Relaxed structures: F-43m ZnSe(110) on P-3m1 CaCd2Sb2(0001)

4 cells of ZnSe(110) on 5 of CaCd2Sb2(0001), with [1-10] along [1-100]; the film is strained by +3.3% and +1.2% in the plane and −1.6% along its normal. The learned potential PET-MAD placed the film on the substrate, for up to three pairs of terminations. DFT then relaxed up to 6 Å on each side of the interface, with the rest of the substrate held and the rest of the film rigid, and the same atoms of each slab alone.

The interface (15 Ca, 30 Cd, 30 Sb, 40 Se and 40 Zn atoms), relaxed in r2SCAN+rVV10:
155
Lattice="0 8.0813 0 -11.6644 -4.0407 0 0 0 53.76" pbc="T T F"
Cd -9.334 -2.693 6.652
Cd -7.001 1.348 6.652
Cd -2.335 1.348 6.652
Cd -4.668 5.389 6.652
Cd -0.002 5.389 6.652
Sb -7.001 -1.343 7.195
Sb -9.334 2.697 7.195
Sb -4.668 2.697 7.195
Sb -0.002 2.697 7.195
Sb -2.335 6.738 7.195
Ca -9.331 0 9.159
Ca -4.665 0 9.159
Ca 0.001 0 9.159
Ca -6.998 4.041 9.159
Ca -2.332 4.041 9.159
Sb -9.331 -2.694 10.93
Sb -6.999 1.347 10.93
Sb -2.333 1.347 10.93
Sb -4.666 5.388 10.93
Sb 0 5.388 10.93
Cd -6.999 -1.347 11.944
Cd -9.331 2.694 11.944
Cd -4.666 2.694 11.944
Cd 0 2.694 11.944
Cd -2.333 6.734 11.944
Cd -9.331 -2.694 13.908
Cd -6.999 1.347 13.908
Cd -2.333 1.347 13.908
Cd -4.666 5.388 13.908
Cd 0 5.388 13.908
Sb -6.999 -1.347 14.922
Sb -9.331 2.694 14.922
Sb -4.666 2.694 14.922
Sb 0 2.694 14.922
Sb -2.333 6.734 14.922
Ca -9.331 0 16.715
Ca -4.666 0 16.715
Ca 0 0 16.715
Ca -6.999 4.041 16.715
Ca -2.333 4.041 16.715
Sb -9.331 -2.694 18.509
Sb -6.999 1.347 18.509
Sb -2.333 1.347 18.509
Sb -4.666 5.388 18.509
Sb 0 5.388 18.509
Cd -6.999 -1.347 19.523
Cd -9.331 2.694 19.523
Cd -4.666 2.694 19.523
Cd 0 2.694 19.523
Cd -2.333 6.734 19.523
Cd -9.331 -2.694 21.487
Cd -6.999 1.347 21.487
Cd -2.333 1.347 21.487
Cd -4.666 5.388 21.487
Cd 0 5.388 21.487
Sb -6.995 -1.343 22.495
Sb -9.334 2.684 22.474
Sb -4.676 2.677 22.511
Sb 0 2.693 22.482
Sb -2.336 6.749 22.495
Ca -2.345 3.992 24.237
Ca -11.611 -3.983 24.271
Ca -9.321 -0.017 24.279
Ca -4.689 0.018 24.311
Ca -7.059 4.012 24.269
Sb -0.053 5.42 25.829
Sb -4.674 5.356 25.85
Sb -9.252 -2.736 26.177
Sb -7.282 1.428 26.434
Sb -2.332 1.371 26.628
Cd -2.39 6.656 26.638
Cd -6.903 -1.348 26.772
Cd -11.471 -1.21 26.788
Cd -4.776 2.77 26.935
Cd -9.737 2.788 27.198
Zn -7.111 1.239 29.2
Zn -1.447 1.186 29.183
Se -5.665 -0.762 29.339
Se -11.493 3.272 29.359
Se -11.601 -0.88 29.474
Se -5.689 3.248 29.46
Zn -6.833 5.312 29.805
Zn -0.965 5.268 29.797
Se -8.629 1.218 31.208
Se -8.661 -2.841 31.348
Zn -10.028 -0.797 31.332
Zn -4.262 -0.801 31.338
Se -2.802 1.165 31.265
Zn -10.081 3.211 31.335
Se -2.829 5.255 31.326
Zn -4.192 3.18 31.354
Zn -7.184 1.204 33.223
Zn -1.327 1.199 33.244
Se -11.554 -0.819 33.278
Se -5.743 -0.815 33.29
Se -11.562 3.219 33.29
Se -5.724 3.209 33.288
Zn -7.141 5.232 33.298
Zn -1.32 5.239 33.288
Se -8.642 -2.845 35.23
Zn -10.076 -0.824 35.23
Zn -4.244 -0.824 35.23
Se -8.642 1.196 35.23
Se -2.81 1.196 35.23
Zn -10.076 3.216 35.23
Zn -4.244 3.216 35.23
Se -2.81 5.236 35.23
Se -11.558 -0.825 37.193
Se -5.726 -0.825 37.193
Zn -7.16 1.196 37.194
Zn -1.328 1.196 37.194
Se -11.558 3.216 37.193
Se -5.726 3.216 37.193
Zn -7.16 5.237 37.194
Zn -1.328 5.237 37.194
Se -8.642 -2.845 39.156
Zn -10.076 -0.824 39.157
Zn -4.244 -0.824 39.157
Se -8.642 1.196 39.156
Se -2.81 1.196 39.156
Zn -10.076 3.216 39.157
Zn -4.244 3.216 39.157
Se -2.81 5.236 39.156
Se -11.558 -0.825 41.12
Se -5.726 -0.825 41.12
Zn -7.16 1.196 41.12
Zn -1.328 1.196 41.12
Se -11.558 3.216 41.12
Se -5.726 3.216 41.12
Zn -7.16 5.237 41.12
Zn -1.328 5.237 41.12
Se -8.628 -2.84 43.093
Zn -10.067 -0.819 43.059
Zn -4.235 -0.819 43.059
Se -8.628 1.201 43.093
Se -2.796 1.201 43.093
Zn -10.067 3.222 43.059
Zn -4.235 3.222 43.059
Se -2.796 5.242 43.093
Se -11.562 -0.816 45.034
Se -5.73 -0.816 45.034
Se -11.562 3.225 45.034
Se -5.73 3.225 45.034
Zn -7.164 1.206 45.112
Zn -1.332 1.206 45.112
Zn -7.164 5.246 45.112
Zn -1.332 5.246 45.112
Zn -9.661 -0.814 46.504
Zn -3.829 -0.814 46.504
Zn -9.661 3.226 46.504
Zn -3.829 3.226 46.504
Se -8.54 -2.835 47.12
Se -8.54 1.206 47.12
Se -2.708 1.206 47.12
Se -2.708 5.246 47.12

The strained slab of F-43m ZnSe(110) alone (40 Se and 40 Zn atoms), relaxed in r2SCAN+rVV10:
80
Lattice="0 8.0813 0 -11.6644 -4.0407 0 0 0 32" pbc="T T F"
Se -11.459 -0.822 7.055
Se -5.627 -0.822 7.055
Se -11.459 3.219 7.055
Se -5.627 3.219 7.055
Zn -6.747 1.199 7.67
Zn -0.915 1.199 7.67
Zn -6.747 5.239 7.67
Zn -0.915 5.239 7.67
Se -8.649 -2.844 9.141
Zn -10.083 -0.823 9.063
Zn -4.251 -0.823 9.063
Se -8.649 1.197 9.141
Se -2.817 1.197 9.141
Zn -10.083 3.218 9.063
Zn -4.251 3.218 9.063
Se -2.817 5.237 9.141
Se -11.547 -0.827 11.082
Se -5.715 -0.827 11.082
Zn -7.154 1.194 11.114
Zn -1.322 1.194 11.114
Se -11.547 3.213 11.082
Se -5.715 3.214 11.082
Zn -7.154 5.235 11.114
Zn -1.322 5.235 11.114
Se -8.646 -2.853 13.055
Zn -10.08 -0.832 13.055
Zn -4.248 -0.832 13.055
Se -8.646 1.188 13.055
Se -2.814 1.188 13.055
Zn -10.08 3.209 13.055
Zn -4.248 3.209 13.055
Se -2.814 5.229 13.055
Se -11.562 -0.832 15.018
Se -5.73 -0.832 15.018
Zn -7.164 1.188 15.019
Zn -1.332 1.188 15.019
Se -11.562 3.208 15.018
Se -5.73 3.208 15.018
Zn -7.164 5.229 15.019
Zn -1.332 5.229 15.019
Se -8.646 -2.853 16.982
Zn -10.08 -0.832 16.982
Zn -4.248 -0.832 16.982
Se -8.646 1.188 16.982
Se -2.814 1.188 16.982
Zn -10.08 3.209 16.982
Zn -4.248 3.209 16.982
Se -2.814 5.229 16.982
Se -11.562 -0.832 18.945
Se -5.73 -0.832 18.945
Zn -7.164 1.188 18.945
Zn -1.332 1.188 18.945
Se -11.562 3.208 18.945
Se -5.73 3.208 18.945
Zn -7.164 5.229 18.945
Zn -1.332 5.229 18.945
Se -8.632 -2.847 20.919
Zn -10.071 -0.826 20.884
Zn -4.239 -0.826 20.884
Se -8.632 1.193 20.919
Se -2.8 1.193 20.919
Zn -10.071 3.215 20.884
Zn -4.239 3.215 20.884
Se -2.8 5.234 20.919
Se -11.566 -0.824 22.859
Se -5.734 -0.824 22.859
Zn -7.168 1.198 22.937
Zn -1.335 1.198 22.937
Se -11.566 3.217 22.859
Se -5.734 3.217 22.859
Zn -7.168 5.239 22.937
Zn -1.335 5.239 22.937
Zn -9.665 -0.822 24.33
Zn -3.832 -0.822 24.33
Zn -9.665 3.218 24.33
Zn -3.832 3.219 24.33
Se -8.544 -2.843 24.945
Se -8.544 1.198 24.945
Se -2.712 1.198 24.945
Se -2.712 5.239 24.945
